Relaxed structures from a DFT study of Al(CH3CH(CH2)CH3)(MeCp) adsorbed on Al/Sc-terminated Al3Sc(111)

They can include metastable forms and reference structures, such as a clean host or a free molecule. Learned potentials proposed many of the starting structures, and made any amorphous part.

A slab (Al85C10H16Sc28), relaxed in rev-vdW-DF2 with the first 56 atoms held:
139
Lattice="15.3199 0 0 -7.66 13.2674 0 0 0 25" pbc="T T F"
Sc 0 0 6
Al 7.66 0 6
Al 2.736 0.948 6
Al 10.396 0.948 6
Sc 5.471 1.895 6
Al 13.131 1.895 6
Al 0.547 2.843 6
Al 8.207 2.843 6
Al 3.283 3.791 6
Sc 10.943 3.791 6
Al -1.641 4.738 6
Al 6.019 4.738 6
Sc 1.094 5.686 6
Al 8.754 5.686 6
Al -3.83 6.634 6
Al 3.83 6.634 6
Al -1.094 7.581 6
Sc 6.566 7.581 6
Al 1.641 8.529 6
Al 9.301 8.529 6
Sc -3.283 9.477 6
Al 4.377 9.477 6
Al -0.547 10.424 6
Al 7.113 10.424 6
Al -5.471 11.372 6
Sc 2.189 11.372 6
Al -2.736 12.32 6
Al 4.924 12.32 6
Al 6.019 0.316 8.364
Al 13.678 0.316 8.364
Al 1.094 1.264 8.364
Sc 8.754 1.264 8.364
Al 3.83 2.211 8.364
Al 11.49 2.211 8.364
Sc -1.094 3.159 8.364
Al 6.566 3.159 8.364
Al 1.641 4.107 8.364
Al 9.301 4.107 8.364
Sc 4.377 5.054 8.364
Al 12.037 5.054 8.364
Al -0.547 6.002 8.364
Al 7.113 6.002 8.364
Al 2.189 6.95 8.364
Sc 9.848 6.95 8.364
Al -2.736 7.897 8.364
Al 4.924 7.897 8.364
Sc 0 8.845 8.364
Al 7.66 8.845 8.364
Al -4.924 9.793 8.364
Al 2.736 9.793 8.364
Al -2.189 10.74 8.364
Sc 5.471 10.74 8.364
Al 0.547 11.688 8.364
Al 8.207 11.688 8.364
Sc -4.377 12.636 8.364
Al 3.283 12.636 8.364
Sc 12.039 0.634 10.723
Sc 2.188 2.53 10.724
Sc 7.66 4.429 10.731
Sc -2.183 6.323 10.723
Sc 3.281 8.216 10.718
Sc 8.76 10.116 10.719
Sc -1.092 12.011 10.723
Al 4.357 0.61 10.777
Al -0.555 1.609 10.777
Al 7.143 1.579 10.77
Al 9.839 2.518 10.774
Al 4.91 3.492 10.757
Al 12.619 3.471 10.785
Al -0.02 4.403 10.78
Al 2.77 5.365 10.783
Al 10.403 5.392 10.762
Al 5.457 6.304 10.811
Al 0.538 7.296 10.775
Al 8.236 7.266 10.806
Al -4.393 8.191 10.776
Al -1.605 9.163 10.779
Al 6.019 9.168 10.787
Al 1.072 10.091 10.779
Al -3.835 11.089 10.775
Al 3.865 11.055 10.779
Al 6.544 11.982 10.781
Al -5.982 12.953 10.78
Al 1.632 12.989 10.779
Sc 0.004 0.011 13.068
Sc 5.472 1.901 13.061
Sc 10.951 3.8 13.101
Sc 1.091 5.692 13.067
Sc -3.276 9.488 13.065
Sc 2.185 11.385 13.065
Al 10.371 0.961 13.237
Al 8.205 2.839 13.206
Al 5.973 4.721 13.235
Al 8.805 5.715 13.199
Al 3.803 6.619 13.229
Al -3.834 6.66 13.232
Sc 6.568 7.59 13.195
Al 9.333 8.535 13.224
Al 4.366 9.536 13.192
Al 7.093 10.47 13.197
Al 7.672 0.032 13.252
Al 2.746 0.937 13.26
Al 13.15 1.919 13.258
Al 0.531 2.855 13.259
Al 3.287 3.809 13.255
Al -1.628 4.726 13.255
Al -1.08 7.608 13.261
Al 1.622 8.543 13.263
Al -0.541 10.414 13.258
Al -5.452 11.402 13.259
Al -2.748 12.335 13.263
Al 4.929 12.315 13.27
H 6.156 8.496 15.227
Al 7.174 5.908 15.417
H 10.726 4.657 15.462
H 10.784 2.911 15.946
C 6.363 7.683 15.971
H 8.377 9.702 16.02
H 8.342 1.919 16.148
C 10.483 3.92 16.267
H 5.344 7.385 16.289
H 9.112 8.133 16.404
C 8.106 2.926 16.494
C 9.033 3.977 16.609
C 8.449 8.922 16.798
H 5.908 2.804 16.867
C 6.83 3.385 16.875
H 6.038 10.299 16.898
H 11.13 4.21 17.111
C 8.33 5.135 17.061
C 6.929 4.745 17.245
C 7.06 8.394 17.156
H 8.798 6.016 17.502
H 8.94 9.373 17.674
C 6.181 9.536 17.682
H 6.182 5.317 17.795
H 7.174 7.658 17.976
H 5.187 9.171 17.98
H 6.642 10.029 18.553

A slab (Al85C10H16Sc28), relaxed in rev-vdW-DF2 with the first 56 atoms held:
139
Lattice="15.3199 0 0 -7.66 13.2674 0 0 0 25" pbc="T T F"
Sc 0 0 6
Al 7.66 0 6
Al 2.736 0.948 6
Al 10.396 0.948 6
Sc 5.471 1.895 6
Al 13.131 1.895 6
Al 0.547 2.843 6
Al 8.207 2.843 6
Al 3.283 3.791 6
Sc 10.943 3.791 6
Al -1.641 4.738 6
Al 6.019 4.738 6
Sc 1.094 5.686 6
Al 8.754 5.686 6
Al -3.83 6.634 6
Al 3.83 6.634 6
Al -1.094 7.581 6
Sc 6.566 7.581 6
Al 1.641 8.529 6
Al 9.301 8.529 6
Sc -3.283 9.477 6
Al 4.377 9.477 6
Al -0.547 10.424 6
Al 7.113 10.424 6
Al -5.471 11.372 6
Sc 2.189 11.372 6
Al -2.736 12.32 6
Al 4.924 12.32 6
Al 6.019 0.316 8.364
Al 13.678 0.316 8.364
Al 1.094 1.264 8.364
Sc 8.754 1.264 8.364
Al 3.83 2.211 8.364
Al 11.49 2.211 8.364
Sc -1.094 3.159 8.364
Al 6.566 3.159 8.364
Al 1.641 4.107 8.364
Al 9.301 4.107 8.364
Sc 4.377 5.054 8.364
Al 12.037 5.054 8.364
Al -0.547 6.002 8.364
Al 7.113 6.002 8.364
Al 2.189 6.95 8.364
Sc 9.848 6.95 8.364
Al -2.736 7.897 8.364
Al 4.924 7.897 8.364
Sc 0 8.845 8.364
Al 7.66 8.845 8.364
Al -4.924 9.793 8.364
Al 2.736 9.793 8.364
Al -2.189 10.74 8.364
Sc 5.471 10.74 8.364
Al 0.547 11.688 8.364
Al 8.207 11.688 8.364
Sc -4.377 12.636 8.364
Al 3.283 12.636 8.364
Sc 12.039 0.637 10.724
Sc 2.19 2.527 10.715
Sc 7.661 4.425 10.724
Sc -2.196 6.31 10.695
Sc 3.288 8.217 10.729
Sc 8.751 10.113 10.72
Sc -1.093 12.002 10.743
Al 4.356 0.616 10.767
Al -0.555 1.614 10.782
Al 7.152 1.579 10.781
Al 9.832 2.51 10.778
Al 4.914 3.512 10.779
Al 12.62 3.464 10.773
Al -0.004 4.409 10.788
Al 2.751 5.368 10.791
Al 10.383 5.402 10.776
Al 5.455 6.298 10.783
Al 0.542 7.3 10.794
Al 8.249 7.264 10.785
Al -4.388 8.212 10.801
Al -1.633 9.168 10.77
Al 6.012 9.193 10.778
Al 1.08 10.093 10.764
Al -3.841 11.065 10.791
Al 3.868 11.057 10.772
Al 6.549 11.987 10.78
Al -5.976 12.945 10.785
Al 1.636 12.988 10.775
Sc 0.006 0.007 13.07
Sc 5.478 1.908 13.063
Sc 10.945 3.789 13.064
Al -1.167 7.538 13.066
Sc 6.581 7.59 13.071
Sc 2.211 11.393 13.061
Al -2.79 12.386 13.147
Al 0.53 2.843 13.237
Al 3.314 3.802 13.237
Al -1.647 4.693 13.206
Sc 1.096 5.708 13.169
Al 3.879 6.606 13.208
Al 11.449 6.621 13.201
Al 1.751 8.577 13.244
Sc -3.251 9.486 13.231
Al -0.469 10.388 13.181
Al 7.685 0.029 13.254
Al 2.737 0.95 13.266
Al 10.387 0.962 13.267
Al 13.149 1.911 13.268
Al 8.221 2.83 13.26
Al 6.011 4.746 13.267
Al 8.767 5.706 13.261
Al 9.313 8.519 13.261
Al 4.42 9.519 13.256
Al 7.105 10.44 13.26
Al -5.466 11.401 13.254
Al 4.941 12.316 13.261
Al 0.274 7.523 15.227
H 1.539 5.144 15.422
H -3.788 9.864 15.696
H -1.823 11.74 15.793
C -2.725 9.67 15.896
C -1.687 10.673 15.974
H -0.732 3.882 16.143
C 1.199 5.964 16.108
H 1.583 10.43 16.1
C -2.194 8.462 16.312
H -2.741 7.527 16.428
C -0.522 10.093 16.45
H -1.548 5.424 16.456
H 2.158 6.39 16.461
C -0.776 8.661 16.627
H 0.673 11.871 16.624
C 0.764 10.784 16.758
C -0.868 4.676 16.896
H 1.585 3.407 17.182
C 0.48 5.279 17.29
H -0.363 8.157 17.515
H -1.374 4.23 17.766
H 1.087 10.589 17.794
C 1.38 4.205 17.916
H 0.296 6.051 18.064
H 2.345 4.627 18.232
H 0.903 3.742 18.793

A slab (Al85C10H16Sc28), relaxed in rev-vdW-DF2 with the first 56 atoms held:
139
Lattice="15.3199 0 0 -7.66 13.2674 0 0 0 25" pbc="T T F"
Sc 0 0 6
Al 7.66 0 6
Al 2.736 0.948 6
Al 10.396 0.948 6
Sc 5.471 1.895 6
Al 13.131 1.895 6
Al 0.547 2.843 6
Al 8.207 2.843 6
Al 3.283 3.791 6
Sc 10.943 3.791 6
Al -1.641 4.738 6
Al 6.019 4.738 6
Sc 1.094 5.686 6
Al 8.754 5.686 6
Al -3.83 6.634 6
Al 3.83 6.634 6
Al -1.094 7.581 6
Sc 6.566 7.581 6
Al 1.641 8.529 6
Al 9.301 8.529 6
Sc -3.283 9.477 6
Al 4.377 9.477 6
Al -0.547 10.424 6
Al 7.113 10.424 6
Al -5.471 11.372 6
Sc 2.189 11.372 6
Al -2.736 12.32 6
Al 4.924 12.32 6
Al 6.019 0.316 8.364
Al 13.678 0.316 8.364
Al 1.094 1.264 8.364
Sc 8.754 1.264 8.364
Al 3.83 2.211 8.364
Al 11.49 2.211 8.364
Sc -1.094 3.159 8.364
Al 6.566 3.159 8.364
Al 1.641 4.107 8.364
Al 9.301 4.107 8.364
Sc 4.377 5.054 8.364
Al 12.037 5.054 8.364
Al -0.547 6.002 8.364
Al 7.113 6.002 8.364
Al 2.189 6.95 8.364
Sc 9.848 6.95 8.364
Al -2.736 7.897 8.364
Al 4.924 7.897 8.364
Sc 0 8.845 8.364
Al 7.66 8.845 8.364
Al -4.924 9.793 8.364
Al 2.736 9.793 8.364
Al -2.189 10.74 8.364
Sc 5.471 10.74 8.364
Al 0.547 11.688 8.364
Al 8.207 11.688 8.364
Sc -4.377 12.636 8.364
Al 3.283 12.636 8.364
Sc 12.042 0.638 10.721
Sc 2.192 2.522 10.717
Sc 7.667 4.424 10.727
Sc -2.18 6.31 10.717
Al 8.234 7.254 10.747
Sc 3.305 8.213 10.684
Sc 8.759 10.114 10.738
Sc -1.083 12.021 10.705
Al 4.354 0.606 10.773
Al -0.558 1.618 10.77
Al 7.151 1.584 10.78
Al 9.829 2.499 10.777
Al 4.915 3.508 10.772
Al 12.62 3.466 10.78
Al -0.003 4.406 10.784
Al 2.758 5.36 10.78
Al 10.387 5.401 10.77
Al 5.455 6.287 10.77
Al 0.532 7.309 10.786
Al -4.358 8.232 10.842
Al 6.014 9.198 10.774
Al 1.067 10.087 10.781
Al -3.82 11.045 10.84
Al 3.857 11.063 10.788
Al 6.536 11.982 10.783
Al -5.991 12.957 10.756
Al 1.647 12.974 10.787
Al -1.66 9.173 10.861
Sc 6.564 7.572 13.048
Sc 15.303 0.026 13.055
Sc 5.463 1.921 13.06
Sc 10.928 3.769 13.066
Sc 1.079 5.725 13.116
Al 9.23 8.424 13.099
Al 1.883 8.484 13.061
Sc 2.158 11.341 13.138
Al -5.504 11.505 13.134
Al 7.666 0.057 13.244
Al 2.725 0.967 13.244
Al 3.875 6.574 13.233
Al 11.417 6.571 13.157
Al -1.214 7.493 13.184
Al 4.447 9.521 13.229
Al -0.641 10.58 13.157
Al -2.783 12.399 13.172
Al 10.376 0.939 13.268
Al 13.135 1.909 13.265
Al 8.209 2.828 13.267
Al 0.53 2.867 13.263
Al 3.28 3.817 13.258
Al -1.65 4.686 13.251
Al 6.005 4.738 13.262
Al 8.75 5.683 13.263
Al 7.105 10.444 13.272
Al 4.914 12.311 13.269
Sc -3.403 9.507 13.755
Al 0.21 8.854 14.92
H 1.702 11.295 15.605
H 9.918 7.789 15.688
C -4.68 8.601 15.744
C -4.987 9.995 15.749
H -5.99 10.42 15.7
H -4.467 12.776 15.942
C -3.293 8.461 16.012
H -2.759 7.521 16.136
C -3.799 10.719 16.056
C -2.757 9.767 16.189
H -2.723 12.585 16.254
H -1.743 10.013 16.49
C -3.717 12.157 16.457
H 2.923 10.473 16.634
C 2.015 11.096 16.652
C 0.588 8.995 16.869
H 1.483 8.362 17.028
H 2.27 12.072 17.091
H -0.029 11.035 17.278
H -0.223 8.521 17.45
C 0.876 10.409 17.41
H -3.903 12.247 17.541
C 1.191 10.364 18.91
H 2.103 9.773 19.093
H 1.353 11.374 19.317
H 0.369 9.896 19.472

A slab (Al85C10H16Sc28), relaxed in rev-vdW-DF2 with the first 56 atoms held:
139
Lattice="15.3199 0 0 -7.66 13.2674 0 0 0 25" pbc="T T F"
Sc 0 0 6
Al 7.66 0 6
Al 2.736 0.948 6
Al 10.396 0.948 6
Sc 5.471 1.895 6
Al 13.131 1.895 6
Al 0.547 2.843 6
Al 8.207 2.843 6
Al 3.283 3.791 6
Sc 10.943 3.791 6
Al -1.641 4.738 6
Al 6.019 4.738 6
Sc 1.094 5.686 6
Al 8.754 5.686 6
Al -3.83 6.634 6
Al 3.83 6.634 6
Al -1.094 7.581 6
Sc 6.566 7.581 6
Al 1.641 8.529 6
Al 9.301 8.529 6
Sc -3.283 9.477 6
Al 4.377 9.477 6
Al -0.547 10.424 6
Al 7.113 10.424 6
Al -5.471 11.372 6
Sc 2.189 11.372 6
Al -2.736 12.32 6
Al 4.924 12.32 6
Al 6.019 0.316 8.364
Al 13.678 0.316 8.364
Al 1.094 1.264 8.364
Sc 8.754 1.264 8.364
Al 3.83 2.211 8.364
Al 11.49 2.211 8.364
Sc -1.094 3.159 8.364
Al 6.566 3.159 8.364
Al 1.641 4.107 8.364
Al 9.301 4.107 8.364
Sc 4.377 5.054 8.364
Al 12.037 5.054 8.364
Al -0.547 6.002 8.364
Al 7.113 6.002 8.364
Al 2.189 6.95 8.364
Sc 9.848 6.95 8.364
Al -2.736 7.897 8.364
Al 4.924 7.897 8.364
Sc 0 8.845 8.364
Al 7.66 8.845 8.364
Al -4.924 9.793 8.364
Al 2.736 9.793 8.364
Al -2.189 10.74 8.364
Sc 5.471 10.74 8.364
Al 0.547 11.688 8.364
Al 8.207 11.688 8.364
Sc -4.377 12.636 8.364
Al 3.283 12.636 8.364
Sc 12.031 0.637 10.717
Sc 2.198 2.525 10.709
Sc 7.657 4.425 10.724
Sc -2.2 6.326 10.709
Sc 3.29 8.229 10.707
Sc 8.758 10.107 10.715
Sc -1.088 11.998 10.723
Al 4.377 0.605 10.767
Al -0.555 1.59 10.778
Al 7.151 1.574 10.776
Al 9.826 2.508 10.777
Al 4.922 3.499 10.768
Al 12.623 3.474 10.781
Al -0.008 4.446 10.771
Al 2.75 5.377 10.805
Al 10.377 5.398 10.772
Al 5.449 6.299 10.776
Al 0.548 7.277 10.822
Al 8.24 7.26 10.779
Al -4.398 8.192 10.775
Al -1.6 9.149 10.784
Al 6.013 9.202 10.778
Al 1.076 10.082 10.782
Al -3.832 11.079 10.775
Al 3.871 11.057 10.782
Al 6.562 12.003 10.797
Al -5.987 12.947 10.81
Al 1.631 12.977 10.777
Al 0.452 2.875 13.038
Sc 5.488 1.892 13.067
Sc 10.929 3.795 13.065
Sc 6.57 7.585 13.063
Sc -3.277 9.47 13.067
Sc 2.19 11.369 13.068
Sc 0.005 0.023 13.187
Al 2.807 0.912 13.245
Al 3.331 3.773 13.188
Al -1.68 4.733 13.202
Al 3.861 6.631 13.182
Al 1.633 8.533 13.249
Al 7.088 10.416 13.227
Al -5.438 11.358 13.214
Al -2.735 12.314 13.248
Al 4.909 12.296 13.225
Al 7.677 0.013 13.264
Al 10.372 0.952 13.261
Al 13.095 1.924 13.252
Al 8.213 2.826 13.26
Al 5.995 4.743 13.256
Sc 1.1 5.649 13.266
Al 8.761 5.705 13.263
Al 11.464 6.641 13.252
Al -1.092 7.593 13.255
Al 9.306 8.515 13.264
Al 4.393 9.497 13.261
Al -0.537 10.399 13.255
Al 1.131 1.61 15.241
H 6.951 12.843 15.349
H 0.894 6.276 15.733
C 1.3 5.278 15.946
H -6.26 11.686 15.928
C 0.043 0.082 16.006
H 3.527 5.649 15.982
C 2.698 4.957 16.124
H 4.28 2.108 16.239
H -0.538 4.114 16.339
C 0.549 4.169 16.297
C 2.817 3.659 16.584
H 14.701 0.592 16.737
C 1.468 3.085 16.665
H 6.864 10.812 16.715
C -6.809 12.243 16.714
C 4.082 2.948 16.934
H 4.944 3.628 16.882
H 2.63 0.18 17.147
C 7.586 11.25 17.422
H 1.211 2.467 17.538
C -5.766 12.815 17.675
H 4.041 2.518 17.948
H 8.156 10.426 17.879
H 7.014 11.753 18.22
H -5.202 12.011 18.173
H 1.419 0.159 18.461
